Relaxed point defects in NaSbO2 (C2/c)

Each is one defect in a periodic cell, named by the atoms that it adds and removes. Nearby atoms may have rearranged, and its site needn't be the most stable one. Unless it was free, the lattice is the bulk crystal's, which may come from another functional.

O in place of one Sb atom (Na16O33Sb15, charge +1), loosely relaxed in r2SCAN:
64
Lattice="-7.5113 -7.5972 0.0393 7.5113 -7.5972 -0.0393 -6.8769 0 8.7019" pbc="T T T"
O -0.877 -14.763 0.622
O 5.603 -8.15 0.771
O 0.611 -8.124 1.036
O 1.354 -4.404 1.042
O -3.18 -4.287 1.049
O 1.309 -11.674 1.075
Sb 2.909 -10.513 1.064
Na -0.868 -10.255 1.121
O -5.615 -8.917 1.085
Sb -0.887 -6.835 1.114
Na -4.43 -6.738 1.066
Na 2.659 -6.711 1.096
Na -1.042 -2.93 1.103
O -3.057 -11.468 1.219
Sb -4.805 -10.637 1.174
O -2.412 -8.098 1.159
Na -2.266 -12.577 3.146
O -5.085 -10.807 3.169
Na -6.466 -8.098 3.173
O 3.452 -7.136 3.193
Sb -6.359 -4.593 3.198
O -4.839 -3.309 3.229
O -0.349 -10.91 3.276
Na 1.103 -8.628 3.265
O -1.011 -7.263 3.258
O -3.99 -6.934 3.344
Na -2.687 -4.769 3.275
Sb 1.081 -4.709 3.295
O -0.535 -3.594 3.284
Sb -2.467 -0.742 3.296
Sb -2.638 -8.38 3.358
O -8.625 -7.024 3.531
Na -4.289 -10.57 5.338
Sb -4.298 -14.392 5.389
O -6.617 -11.885 5.427
O -2.115 -11.822 5.406
Sb -8.103 -10.557 5.427
Sb -0.571 -10.592 5.42
O -10.543 -8.315 5.401
O -5.814 -7.907 5.431
O -6.576 -4.278 5.405
Na -4.252 -2.897 5.415
O -2.74 -7.874 5.467
O 1.557 -7.915 5.464
Na -0.594 -6.746 5.474
Sb -4.294 -6.641 5.508
Na -7.876 -6.46 5.515
O -2.171 -4.156 5.575
Sb -6.054 -8.446 7.531
Sb -5.914 -0.92 7.543
O -8.248 -10.874 7.616
O -3.77 -10.883 7.579
Na -2.491 -8.629 7.583
Na -9.783 -8.521 7.614
O -11.966 -7.232 7.588
O -7.565 -7.167 7.645
O -4.524 -7.192 7.608
Na -6.24 -4.832 7.621
Sb -9.852 -4.65 7.585
O -8.253 -3.494 7.591
Na -6.132 -12.305 7.683
Sb -2.287 -4.466 7.71
O 0.121 -7.105 7.812
O -3.782 -3.092 7.813

O in place of one Sb atom (Na16O33Sb15, charge -1), loosely relaxed in r2SCAN:
64
Lattice="-7.5113 -7.5972 0.0393 7.5113 -7.5972 -0.0393 -6.8769 0 8.7019" pbc="T T T"
Sb 2.849 -10.542 0.954
O 0.681 -8.133 1.021
Na -4.426 -6.708 1.035
O -3.22 -4.308 1.029
O -0.864 -0.878 1.021
O 1.239 -11.7 1.097
Na -0.805 -10.31 1.099
O 5.171 -8.164 1.135
O -2.346 -8.047 1.107
Na 2.815 -6.911 1.119
Sb -0.8 -6.825 1.131
O 1.374 -4.374 1.066
Na -0.99 -3.136 1.076
O -2.938 -11.522 1.16
Sb -4.691 -10.693 1.2
O -5.173 -8.89 1.36
Na -6.761 -7.982 2.835
Na -2.346 -12.457 3.205
O -4.831 -11.104 3.194
O -0.947 -7.387 3.205
O -4.855 -3.267 3.214
O -0.362 -10.852 3.327
Na 1.168 -8.665 3.268
Sb -2.672 -8.363 3.271
O 3.375 -7.36 3.258
O -3.872 -6.784 3.295
Sb 1.15 -4.771 3.311
Na -2.781 -4.554 3.275
Sb -6.37 -4.541 3.264
O -0.453 -3.625 3.267
Sb -2.39 -0.753 3.267
O -8.725 -6.861 3.505
Na -0.763 -6.478 5.235
Sb -4.339 -14.439 5.42
O -6.512 -11.784 5.39
O -2.115 -11.835 5.436
Na -4.297 -10.564 5.378
Sb -8.059 -10.524 5.369
O -5.805 -7.871 5.378
O -2.775 -7.859 5.407
Sb -4.295 -6.594 5.421
O -6.524 -4.134 5.439
Sb -0.598 -10.551 5.508
O 1.698 -8.176 5.454
O -2.077 -4.194 5.513
Na -4.422 -2.664 5.501
O -10.395 -8.12 5.627
Na -8.129 -6.645 5.571
O -0.129 -6.754 7.286
Sb -5.98 -8.393 7.504
Na -6.173 -12.469 7.649
O -3.872 -11.054 7.566
O -8.243 -10.83 7.575
Na -2.088 -7.997 7.62
O -4.472 -7.123 7.584
Na -6.163 -4.853 7.598
Sb -9.882 -4.738 7.574
O -8.263 -3.603 7.602
Sb -6.366 -0.556 7.564
Na -9.911 -8.657 7.739
O -7.449 -7.079 7.657
O -12.291 -6.941 7.656
Sb -2.217 -4.504 7.661
O -3.743 -3.146 7.819

O in place of one Sb atom (Na16O33Sb15, charge -3), loosely relaxed in r2SCAN:
64
Lattice="-7.5113 -7.5972 0.0393 7.5113 -7.5972 -0.0393 -6.8769 0 8.7019" pbc="T T T"
Sb 2.662 -10.708 0.915
O -6.321 -8.87 0.928
O 3.774 -8.818 0.973
O -3.187 -4.19 0.999
O -3.09 -11.916 1.054
O 0.765 -7.764 1.143
Na -4.781 -6.798 1.081
Sb -0.851 -6.638 1.148
Na 3.14 -6.51 1.083
O 1.444 -4.136 1.13
Na -0.886 -2.62 1.079
O 1.423 -12.35 1.159
Na -1.061 -10.398 1.156
Sb -4.641 -10.344 1.198
O -2.212 -8.071 1.155
O 5.179 -8.115 1.168
Na 1.891 -8.547 2.955
Na -2.205 -12.65 3.096
O -0.336 -11.17 3.201
Sb 1.145 -4.574 3.196
Na -2.624 -4.484 3.233
O -0.475 -3.451 3.235
O -4.881 -3.387 3.186
Na -6.366 -8.383 3.27
Sb -2.529 -8.4 3.316
O -4.124 -7.252 3.258
O -1.172 -6.962 3.282
O 3.753 -6.888 3.295
Sb -6.293 -4.794 3.298
Sb -2.281 -0.635 3.323
O -5.095 -10.678 3.367
O -8.309 -7.017 3.374
O 1.975 -8.112 5.142
Sb -0.554 -10.548 5.344
Na -0.167 -6.732 5.303
O -2.095 -11.789 5.394
Na -4.251 -10.571 5.441
Sb -8.067 -10.524 5.443
Sb -4.272 -6.647 5.398
Na -4.343 -2.732 5.407
Sb -4.194 -14.328 5.487
O -6.754 -12.001 5.461
O -2.818 -7.992 5.467
O -5.812 -7.865 5.529
O -6.592 -4.238 5.522
O -2.242 -3.908 5.45
O -10.068 -7.821 5.558
Na -7.966 -6.599 5.564
O 0.183 -7.148 7.491
O -3.969 -11.244 7.552
O -8.317 -10.816 7.63
Na -1.936 -8.182 7.641
O -11.933 -7.368 7.602
O -4.538 -6.82 7.572
Sb -9.769 -4.639 7.62
O -8.418 -3.19 7.564
Sb -6.023 -0.967 7.577
Na -6.222 -12.692 7.687
Na -9.748 -8.537 7.682
Sb -5.905 -8.247 7.705
O -7.499 -7.076 7.73
Na -5.918 -4.62 7.665
Sb -2.322 -4.513 7.656
O -3.836 -3.213 7.692

O in place of one Sb atom (Na16O33Sb15, charge -2, atomic moments summing to 0.8 μB), loosely relaxed in r2SCAN:
64
Lattice="-7.5113 -7.5972 0.0393 7.5113 -7.5972 -0.0393 -6.8769 0 8.7019" pbc="T T T"
Sb 2.676 -10.718 0.908
O -6.083 -8.927 0.975
O 3.805 -8.837 0.97
O -3.16 -4.184 0.992
O -3.131 -11.767 1.106
Na -4.71 -6.759 1.08
Sb -0.884 -6.688 1.139
Na 3.096 -6.57 1.08
O 1.402 -4.216 1.1
Na -0.932 -2.646 1.061
O 1.449 -12.36 1.166
Sb -4.729 -10.421 1.18
Na -1.018 -10.309 1.165
O -2.279 -8.099 1.179
O 5.208 -8.11 1.167
O 0.714 -7.843 1.152
Na 1.825 -8.595 3.005
Na -2.21 -12.652 3.111
O -0.312 -11.146 3.196
Sb 1.112 -4.61 3.214
Na -2.645 -4.525 3.237
O -0.485 -3.461 3.246
O -4.854 -3.388 3.184
O -5.09 -10.702 3.27
Na -6.358 -8.323 3.263
O -4.117 -7.213 3.289
O -1.168 -6.98 3.28
O 3.723 -6.912 3.293
Sb -6.28 -4.788 3.292
Sb -2.294 -0.649 3.316
Sb -2.543 -8.391 3.36
O -8.333 -7.015 3.364
O 1.982 -8.128 5.236
Sb -0.56 -10.546 5.321
Na -0.267 -6.675 5.322
O -6.722 -11.957 5.436
O -2.105 -11.778 5.375
Na -4.277 -10.561 5.411
Sb -8.062 -10.505 5.446
Sb -4.292 -6.647 5.432
Na -4.348 -2.781 5.389
Sb -4.165 -14.3 5.462
O -5.803 -7.901 5.528
O -2.794 -7.946 5.49
O -6.579 -4.211 5.521
O -2.223 -3.943 5.503
O -10.065 -7.808 5.552
Na -7.95 -6.609 5.552
O -3.975 -11.232 7.534
O 0.214 -7.121 7.461
O -8.412 -3.164 7.543
Sb -5.973 -0.91 7.461
O -8.283 -10.815 7.638
Na -1.912 -8.261 7.647
O -11.917 -7.297 7.592
O -4.58 -6.827 7.596
Sb -9.769 -4.606 7.605
Na -6.176 -12.685 7.686
Na -9.745 -8.48 7.678
Sb -5.918 -8.283 7.704
O -7.531 -7.132 7.724
Na -6.011 -4.708 7.657
Sb -2.308 -4.454 7.652
O -3.801 -3.118 7.737

Na in place of one O atom (Na17O31Sb16, charge +1), loosely relaxed in r2SCAN:
64
Lattice="-7.5113 -7.5972 0.0393 7.5113 -7.5972 -0.0393 -6.8769 0 8.7019" pbc="T T T"
Na 2.506 -7.845 0.91
Sb -0.975 -14.292 1.028
Na -0.738 -10.616 1.022
O 4.886 -7.832 0.997
Sb -0.752 -6.982 1.02
O -2.93 -11.524 1.106
Sb 2.886 -10.762 1.115
Sb -4.587 -10.434 1.136
O -6.99 -7.987 1.083
O -2.478 -8.008 1.141
Na -4.652 -6.66 1.092
O -3.068 -4.359 1.1
O 1.574 -4.288 1.055
Na -0.791 -3.11 1.108
O 1.403 -12.05 1.16
Na 3.534 -5.806 1.642
O 3.147 -7.478 3.139
Na -6.461 -8.438 3.218
Sb -2.641 -8.408 3.247
O -8.785 -7.114 3.19
Sb 1.216 -4.694 3.234
Sb -2.668 -0.928 3.161
Na -2.344 -11.779 3.306
O -4.689 -11.13 3.261
O -0.188 -10.814 3.311
O -1.13 -7.155 3.282
O -4.147 -7.126 3.292
Na -2.539 -4.923 3.26
O -4.711 -3.565 3.269
O -0.263 -3.391 3.26
Na 0.876 -8.618 3.395
Sb -6.342 -4.658 3.415
Sb -4.394 -14.453 5.336
O -10.43 -8.182 5.321
O -5.927 -7.96 5.338
O -6.484 -11.918 5.39
Sb -7.988 -10.628 5.442
O -2.899 -8.059 5.449
O 1.551 -8.032 5.445
Sb -4.345 -6.731 5.411
Na -8.314 -6.624 5.357
Na -0.61 -6.617 5.437
Na -4.257 -2.888 5.44
O -1.933 -11.921 5.483
Na -4.234 -10.657 5.468
O -2.027 -4.277 5.467
O -6.429 -4.13 5.536
Sb -0.498 -10.562 5.592
Sb -6.243 -8.515 7.289
Na -2.157 -8.586 7.535
O -7.778 -7.32 7.481
O -4.795 -7.153 7.536
Na -5.975 -12.451 7.598
O -8.092 -11.111 7.551
Na -9.92 -8.468 7.604
O -0.125 -7.175 7.585
O -12.088 -7.133 7.553
Sb -2.261 -4.526 7.599
Sb -6.09 -0.825 7.612
O -3.776 -11.125 7.669
Na -6.029 -4.912 7.678
Sb -9.73 -4.779 7.708
O -8.263 -3.433 7.684
O -3.59 -3.061 7.656

Na in place of one O atom (Na17O31Sb16, charge +3), loosely relaxed in r2SCAN:
64
Lattice="-7.5113 -7.5972 0.0393 7.5113 -7.5972 -0.0393 -6.8769 0 8.7019" pbc="T T T"
Na 3.648 -6.536 0.716
Sb -0.841 -14.421 0.991
O -3.141 -11.955 1.028
Sb 2.711 -10.56 1.048
O 5.214 -8.17 1.01
O -6.831 -8.07 1.027
O -2.694 -7.883 0.96
O 1.368 -11.999 1.082
Na -0.948 -10.999 1.072
Na -4.828 -6.751 1.079
Sb -1.376 -6.488 1.146
O -3.12 -3.986 1.111
Na -0.848 -2.672 1.094
Sb -4.676 -10.72 1.15
O 1.35 -4.426 1.246
Na 1.444 -6.78 1.869
O -0.868 -7.525 2.844
Sb -2.641 -8.623 3.074
O 3.354 -7.117 3.052
O -8.63 -7.121 3.184
O -4.951 -3.35 3.249
Sb -2.636 -0.798 3.201
Na -2.649 -12.426 3.275
O -0.382 -11.183 3.268
O -4.761 -11.029 3.32
Na -6.418 -8.47 3.289
O -4.103 -7.298 3.268
Sb -6.323 -4.787 3.299
Na -2.635 -4.112 3.291
Na 1.012 -9.14 3.415
O -0.254 -2.968 3.362
Sb 1.069 -4.414 3.513
O -2.67 -8.216 5.201
Na -0.507 -7.057 5.247
Sb -4.429 -14.343 5.33
O 1.677 -8.139 5.309
Sb -4.087 -6.82 5.339
Sb -0.563 -10.735 5.444
Na -4.181 -10.602 5.443
O -10.339 -7.886 5.369
Na -8.239 -6.562 5.366
O -2.111 -3.831 5.42
Na -4.407 -2.859 5.444
O -2.097 -11.985 5.545
O -6.598 -4.448 5.462
O -6.523 -11.438 5.575
Sb -8.068 -10.192 5.583
O -5.826 -7.849 5.569
Sb -2.267 -4.515 7.409
Na -5.951 -12.469 7.545
Na -2.123 -8.7 7.499
Sb -5.815 -8.449 7.503
O -4.154 -7.439 7.523
O -0.069 -7.282 7.499
O -12.116 -7.106 7.498
Sb -6.026 -0.892 7.54
O -3.843 -10.961 7.645
O -8.413 -10.693 7.629
Na -10.167 -8.687 7.608
O -8.272 -3.369 7.613
O -3.904 -3.432 7.613
Na -6.034 -4.697 7.701
Sb -9.81 -4.601 7.745
O -6.785 -7.036 8.586

Na in place of one O atom (Na17O31Sb16, charge +2, atomic moments summing to 0.5 μB), loosely relaxed in r2SCAN:
64
Lattice="-7.5113 -7.5972 0.0393 7.5113 -7.5972 -0.0393 -6.8769 0 8.7019" pbc="T T T"
Na 2.588 -7.778 0.875
Sb -0.982 -14.319 1.03
Na -0.704 -10.79 1.018
O 4.893 -7.867 0.999
Sb -0.834 -6.978 1.037
O -2.932 -11.543 1.096
Sb 2.867 -10.761 1.092
Sb -4.603 -10.467 1.147
O -7.013 -8.028 1.082
O -2.529 -7.953 1.115
Na -4.727 -6.675 1.092
O -3.028 -4.288 1.102
O 1.539 -4.307 1.089
Na -0.78 -2.935 1.108
O 1.423 -12.089 1.155
Na 3.599 -5.78 1.825
O 3.127 -7.53 3.143
Na -6.539 -8.481 3.221
O -1.136 -7.163 3.206
O -8.814 -7.098 3.206
Sb 1.197 -4.692 3.245
Sb -2.664 -0.944 3.176
Na -2.317 -11.745 3.322
O -4.654 -11.206 3.257
O -0.188 -10.817 3.296
Sb -2.675 -8.403 3.269
O -4.162 -7.105 3.284
Na -2.573 -4.759 3.278
O -4.723 -3.518 3.26
O -0.231 -3.33 3.277
Na 0.966 -8.7 3.399
Sb -6.331 -4.647 3.428
Sb -4.397 -14.462 5.334
O -10.443 -8.206 5.332
O -5.919 -7.956 5.301
O -6.484 -11.918 5.407
O -2.874 -7.992 5.402
O 1.534 -8.024 5.438
Sb -4.341 -6.679 5.365
Na -8.349 -6.619 5.391
Na -0.586 -6.632 5.398
Na -4.251 -2.858 5.45
O -1.934 -11.918 5.509
Na -4.248 -10.781 5.463
Sb -7.985 -10.63 5.476
O -2.028 -4.265 5.47
O -6.422 -4.103 5.528
Sb -0.498 -10.551 5.61
Sb -6.188 -8.531 7.187
Na -2.163 -8.514 7.497
O -7.744 -7.396 7.531
O -4.785 -7.161 7.504
O -12.101 -7.128 7.542
Na -5.972 -12.514 7.591
O -8.121 -11.125 7.562
Na -9.932 -8.517 7.599
O -0.131 -7.171 7.579
Sb -2.277 -4.575 7.616
Sb -6.102 -0.824 7.596
O -3.782 -11.127 7.665
Na -5.912 -4.8 7.658
Sb -9.72 -4.746 7.717
O -8.231 -3.427 7.689
O -3.649 -3.141 7.67

Na in place of one Sb atom (Na17O32Sb15, charge -2), loosely relaxed in r2SCAN:
64
Lattice="-7.5113 -7.5972 0.0393 7.5113 -7.5972 -0.0393 -6.8769 0 8.7019" pbc="T T T"
O -3.003 -11.984 1.047
Sb 2.745 -10.636 0.966
O -6.671 -8.261 1.049
O 0.663 -8.025 1.041
Na 3.021 -6.722 1.044
Na -0.855 -14.297 1.086
O 1.288 -12.017 1.143
Na -0.859 -10.551 1.096
O 4.92 -8.215 1.096
O -2.379 -8.055 1.135
Na -4.754 -6.763 1.131
Sb -0.872 -6.775 1.075
O -3.172 -4.211 1.079
O 1.476 -4.232 1.101
Na -0.868 -2.555 1.082
Sb -4.471 -10.62 1.211
Sb -2.509 -0.766 3.1
Na 1.324 -8.548 3.155
O -1.049 -7.192 3.212
Sb 1.157 -4.697 3.191
Na -2.612 -4.47 3.243
O -4.875 -3.302 3.217
O -0.28 -3.33 3.237
Na -2.525 -12.583 3.3
O -4.72 -11.177 3.278
O -0.377 -11.019 3.293
Sb -2.586 -8.43 3.291
Na -6.543 -8.27 3.258
O -4.101 -7.159 3.289
O 3.448 -7.127 3.253
O -8.648 -6.981 3.344
Sb -6.329 -4.636 3.388
O 1.725 -8.049 5.286
Na -0.337 -6.728 5.326
Sb -4.288 -14.412 5.446
O -6.554 -11.885 5.391
Na -4.291 -10.731 5.439
Sb -7.995 -10.529 5.437
O -2.777 -7.955 5.417
Sb -4.315 -6.71 5.418
O -2.068 -4.112 5.406
Na -4.299 -2.559 5.44
O -2.031 -11.9 5.495
Sb -0.597 -10.529 5.453
O -5.835 -7.975 5.456
Na -8.258 -6.777 5.538
O -6.497 -4.077 5.483
O -10.327 -8.082 5.582
O 0.062 -6.959 7.526
Sb -2.255 -4.635 7.508
Na -6.068 -12.582 7.578
O -3.882 -11.196 7.596
O -8.212 -11.012 7.589
Sb -5.991 -8.43 7.591
Na -2.075 -8.201 7.597
O -12.039 -7.158 7.628
O -7.559 -7.23 7.649
O -4.512 -7.118 7.564
Na -5.965 -4.483 7.638
O -8.299 -3.343 7.637
Na -9.919 -8.592 7.712
Sb -9.745 -4.701 7.688
O -3.705 -3.297 7.653
Sb -6.105 -0.771 7.745

Na in place of one Sb atom (Na17O32Sb15, charge -1, atomic moments summing to 0.8 μB), loosely relaxed in r2SCAN:
64
Lattice="-7.5113 -7.5972 0.0393 7.5113 -7.5972 -0.0393 -6.8769 0 8.7019" pbc="T T T"
O -3.023 -11.999 1.034
Sb 2.756 -10.631 0.961
O -6.674 -8.312 1.006
O 0.67 -8.043 1.044
Na -0.848 -14.322 1.089
O 1.31 -12.021 1.148
Na -0.858 -10.52 1.09
O -2.383 -8.074 1.132
Na -4.693 -6.76 1.112
Sb -0.87 -6.801 1.08
Na 2.966 -6.708 1.052
O -3.148 -4.189 1.081
O 1.456 -4.222 1.091
Na -0.855 -2.59 1.082
Sb -4.482 -10.622 1.216
O 4.922 -8.257 1.153
Na 1.242 -8.581 3.192
Na -6.498 -8.293 3.246
O -1.044 -7.214 3.217
Sb 1.141 -4.684 3.171
Na -2.611 -4.539 3.24
O -4.868 -3.273 3.21
O -0.285 -3.299 3.246
Sb -2.511 -0.715 3.157
Na -2.505 -12.517 3.29
O -4.714 -11.205 3.283
O -0.367 -11.017 3.288
Sb -2.59 -8.441 3.293
O -4.102 -7.163 3.29
O 3.431 -7.105 3.286
O -8.628 -6.975 3.351
Sb -6.31 -4.628 3.377
O 1.717 -8.033 5.349
Na -0.418 -6.684 5.341
O -6.564 -11.911 5.386
Na -4.291 -10.71 5.44
Sb -7.988 -10.537 5.445
Sb -0.603 -10.522 5.442
O -2.777 -7.956 5.421
Sb -4.314 -6.709 5.423
O -2.082 -4.09 5.399
Na -4.297 -2.638 5.44
Sb -4.291 -14.385 5.455
O -2.023 -11.907 5.497
O -10.322 -8.078 5.499
O -5.841 -7.965 5.456
Na -8.155 -6.721 5.528
O -6.493 -4.06 5.476
O 0.052 -6.954 7.528
Sb -2.273 -4.627 7.507
Na -6.103 -12.533 7.593
O -3.882 -11.219 7.595
O -8.222 -11.012 7.592
Sb -5.991 -8.432 7.589
Na -2.122 -8.223 7.624
O -12.022 -7.163 7.597
O -4.51 -7.121 7.569
Na -5.981 -4.532 7.635
O -8.294 -3.317 7.627
Na -9.849 -8.618 7.678
O -7.568 -7.245 7.652
Sb -9.729 -4.692 7.7
O -3.71 -3.269 7.655
Sb -6.109 -0.748 7.699

Sb in place of one O atom (Na16O31Sb17, charge +1), relaxed in r2SCAN:
64
Lattice="-7.5113 -7.5972 0.0393 7.5113 -7.5972 -0.0393 -6.8769 0 8.7019" pbc="T T T"
Sb -1.079 -6.482 0.484
O -2.644 -7.604 0.943
O -3.05 -3.961 1.044
Sb -0.849 -14.426 1.122
O 1.425 -12.029 1.133
O -3.178 -11.921 1.075
Na -0.863 -10.837 1.124
Sb 2.765 -10.561 1.128
Sb -4.599 -10.527 1.081
O -6.838 -8.089 1.055
Na -4.762 -6.601 1.117
Na 3.12 -6.595 1.091
O 1.284 -4.042 1.076
Na -0.905 -2.658 1.082
O 5.15 -8.103 1.171
Sb 0.507 -8.028 2.073
Sb -2.548 -8.329 3.003
O -1.079 -6.982 3.147
Na -2.406 -4.746 3.125
O -4.822 -10.855 3.18
Sb 1.162 -4.547 3.218
Na -2.697 -12.311 3.251
O -0.488 -11.403 3.258
Na -6.38 -8.639 3.266
O -8.413 -7.335 3.323
O -4.108 -7.136 3.286
O 3.668 -6.835 3.332
Sb -6.331 -4.858 3.313
O -4.8 -3.569 3.261
O -0.38 -3.286 3.293
Sb -2.571 -0.753 3.394
Na 2.102 -9.201 4.069
Sb -0.595 -10.521 5.211
O -2.68 -8.08 5.32
O -6.469 -11.687 5.415
O -2.143 -11.724 5.438
Na -4.274 -10.442 5.365
O -5.631 -8.341 5.427
Sb -4.223 -6.896 5.407
Na -0.55 -6.691 5.384
Na -8.316 -6.448 5.411
O -1.975 -4.464 5.434
O -6.531 -4.153 5.399
Na -4.135 -3.656 5.411
Sb -4.266 -14.086 5.508
Sb -8.116 -10.619 5.495
O -10.312 -7.831 5.545
O 1.634 -7.649 5.46
Sb -6.035 -8.577 7.397
O -7.529 -7.231 7.354
O -8.338 -3.079 7.469
Sb -5.995 -0.733 7.542
Na -6.037 -12.359 7.595
O -8.231 -11.154 7.632
Na -10.031 -8.625 7.616
Na -2.214 -8.545 7.596
O -4.508 -7.382 7.624
O -0.092 -7.185 7.644
Sb -2.262 -4.775 7.64
Sb -9.81 -4.398 7.628
Na -6.059 -4.314 7.594
O -3.731 -3.437 7.568
O -3.899 -10.816 7.659
O -12.071 -6.97 7.651

Sb in place of one O atom (Na16O31Sb17, charge +3), loosely relaxed in r2SCAN:
64
Lattice="-7.5113 -7.5972 0.0393 7.5113 -7.5972 -0.0393 -6.8769 0 8.7019" pbc="T T T"
Sb -1.911 -6.843 0.294
Na 3.245 -6.595 1.027
O -3.027 -4.009 0.985
Na -0.842 -2.649 1.035
Sb -0.816 -14.385 1.094
O -3.151 -11.986 1.058
O 1.472 -12.025 1.103
Na -0.876 -10.805 1.075
Sb -4.535 -10.566 1.069
Sb 2.817 -10.574 1.079
O -6.847 -8.106 1.057
O 5.156 -8.034 1.107
O 1.33 -4.065 1.101
O -1.223 -8.547 1.233
Na -4.956 -6.673 1.168
Sb 0.118 -7.175 2.089
O -0.339 -11.163 3.23
O -4.786 -10.904 3.212
Na -2.482 -4.615 3.164
Sb 1.139 -4.463 3.184
Na -2.594 -12.346 3.26
Na -6.412 -8.608 3.266
O -4.096 -7.345 3.304
O -8.468 -7.203 3.267
O 3.491 -7.034 3.287
Sb -6.312 -4.782 3.283
O -4.803 -3.49 3.267
O -0.352 -3.192 3.288
Sb -2.534 -0.772 3.318
Sb -2.536 -8.528 3.549
O -1.258 -6.972 3.518
Na 1.928 -8.966 3.595
Sb -0.457 -10.502 5.285
O -6.548 -11.837 5.363
O -2.134 -11.569 5.392
Na -4.373 -10.525 5.413
O 1.701 -7.787 5.426
Sb -4.331 -6.771 5.398
Na -8.174 -6.504 5.379
O -2.067 -4.271 5.424
Na -4.295 -3.407 5.447
Sb -4.224 -14.201 5.489
Sb -8.084 -10.578 5.503
O -5.775 -8.174 5.466
O -2.873 -8.111 5.512
O -10.196 -7.846 5.456
Na -0.324 -6.443 5.501
O -6.583 -4.315 5.455
Na -10.224 -8.972 7.352
Sb -6.063 -8.442 7.433
O -7.541 -7.083 7.446
Sb -9.792 -4.325 7.518
O -8.319 -3.022 7.483
Sb -5.995 -0.808 7.536
Na -6.044 -12.381 7.605
O -8.223 -11.138 7.593
O -3.906 -10.814 7.624
Na -2.093 -8.521 7.602
O -11.947 -7.16 7.625
O -4.667 -7.081 7.598
O 0.009 -7.129 7.612
Sb -2.262 -4.761 7.571
O -3.747 -3.442 7.601
Na -6.024 -4.777 7.679

Sb in place of one O atom (Na16O31Sb17, charge +5), loosely relaxed in r2SCAN:
64
Lattice="-7.5113 -7.5972 0.0393 7.5113 -7.5972 -0.0393 -6.8769 0 8.7019" pbc="T T T"
Na -0.822 -10.815 1.045
O 5.447 -8.479 1.007
O -6.734 -7.876 1.012
Sb -1.188 -6.614 1.029
Na 3.272 -5.844 0.993
Na -0.665 -2.844 1.012
Sb -0.909 -14.458 1.069
O 1.329 -12.024 1.08
O -3 -11.56 1.063
Sb 2.965 -11.001 1.083
O -2.739 -7.767 1.125
Na -4.79 -6.636 1.058
O -3.006 -4.579 1.089
O 1.521 -4.165 1.051
Sb -4.575 -10.364 1.154
Sb 2.011 -8.379 1.548
O 3.411 -7.509 2.589
O -1.21 -7.061 3.082
Sb -2.462 -1.105 3.134
Sb -2.774 -8.324 3.218
O -8.545 -7.383 3.24
Sb 1.253 -4.667 3.153
O -4.746 -3.581 3.181
O -0.294 -3.425 3.237
Na -2.488 -11.995 3.259
O -4.759 -10.973 3.268
O -0.321 -10.837 3.306
Na -6.374 -8.424 3.274
O -4.265 -6.983 3.333
Na -2.452 -4.551 3.284
Sb -6.44 -4.642 3.393
Na 0.273 -8.622 3.783
O -10.445 -8.118 5.227
Sb -4.246 -6.467 5.269
Sb -4.368 -14.382 5.389
O -6.504 -12 5.361
Sb -7.925 -10.625 5.413
O 1.614 -7.997 5.362
O -2.79 -7.765 5.365
Na -8.209 -6.777 5.401
Na -0.61 -6.411 5.436
O -2.037 -4.167 5.443
O -6.443 -4.083 5.441
Na -4.298 -2.695 5.358
O -2.006 -11.965 5.498
Na -4.269 -10.897 5.479
Sb -0.563 -10.597 5.615
O -5.805 -7.668 5.653
Sb -6.014 -8.683 7.322
O -12.063 -7.021 7.449
O -8.112 -11.025 7.529
Na -2.224 -8.39 7.549
Sb -2.283 -4.45 7.542
Na -6.161 -12.552 7.598
Na -9.901 -8.581 7.582
O -0.058 -7.097 7.574
Sb -9.681 -4.845 7.594
Na -5.865 -4.396 7.593
O -8.144 -3.617 7.646
O -3.675 -3.046 7.61
Sb -6.06 -0.768 7.574
O -3.673 -11.134 7.724
O -7.55 -7.713 8.003
O -4.594 -7.609 8.427

Sb in place of one O atom (Na16O31Sb17, charge -1), loosely relaxed in r2SCAN:
64
Lattice="-7.5113 -7.5972 0.0393 7.5113 -7.5972 -0.0393 -6.8769 0 8.7019" pbc="T T T"
Sb -1.132 -6.519 0.937
Sb -0.862 -14.449 0.99
O -6.987 -8.263 0.956
O -2.691 -7.745 0.989
Na 3.162 -6.336 1.042
O -3.033 -11.853 1.097
Sb -4.55 -10.562 1.113
O 4.997 -7.919 1.054
Na -4.777 -6.712 1.094
O 1.424 -4.207 1.107
O -2.958 -4.096 1.13
Na -0.746 -2.854 1.054
O 1.541 -12.018 1.157
Na -0.833 -10.739 1.196
Sb 2.917 -10.563 1.177
Sb 0.92 -8.169 1.53
Sb -2.609 -8.356 3.048
O -4.728 -10.971 3.232
Na -6.459 -8.608 3.223
O -4.386 -7.525 3.178
O -8.502 -7.283 3.188
O -1.624 -6.659 3.189
Na -2.58 -12.286 3.289
O -0.363 -11.297 3.331
O 3.671 -6.677 3.326
Sb -6.277 -4.857 3.326
Sb 1.198 -4.566 3.288
Na -2.435 -4.544 3.291
O -0.247 -3.193 3.309
Sb -2.691 -0.673 3.257
O -4.77 -3.549 3.361
Na 1.572 -9.311 3.954
Sb -4.329 -6.802 5.22
Na -0.579 -6.717 5.249
O -2.941 -8.231 5.267
O -6.043 -7.75 5.315
Sb -0.54 -10.676 5.442
Na -4.183 -10.424 5.425
O 1.635 -7.704 5.378
Na -8.133 -6.65 5.393
Sb -4.277 -14.128 5.503
O -2.077 -11.883 5.498
O -6.396 -11.627 5.455
O -10.358 -7.905 5.474
O -6.476 -4.298 5.482
O -1.912 -4.239 5.506
Na -4.135 -3.381 5.503
Sb -7.97 -10.453 5.562
O -4.554 -7.072 7.338
Sb -6.091 -8.401 7.388
Sb -6.053 -0.842 7.446
Na -2.429 -8.487 7.544
O -0.169 -7.315 7.516
Na -5.902 -12.156 7.631
Na -9.854 -8.466 7.603
O -7.656 -7.163 7.561
O -12.131 -7.091 7.643
Na -5.954 -4.915 7.646
Sb -2.136 -4.684 7.605
O -8.223 -3.388 7.582
O -3.679 -3.44 7.638
O -8.129 -11.019 7.668
O -3.739 -10.84 7.708
Sb -9.781 -4.607 7.751
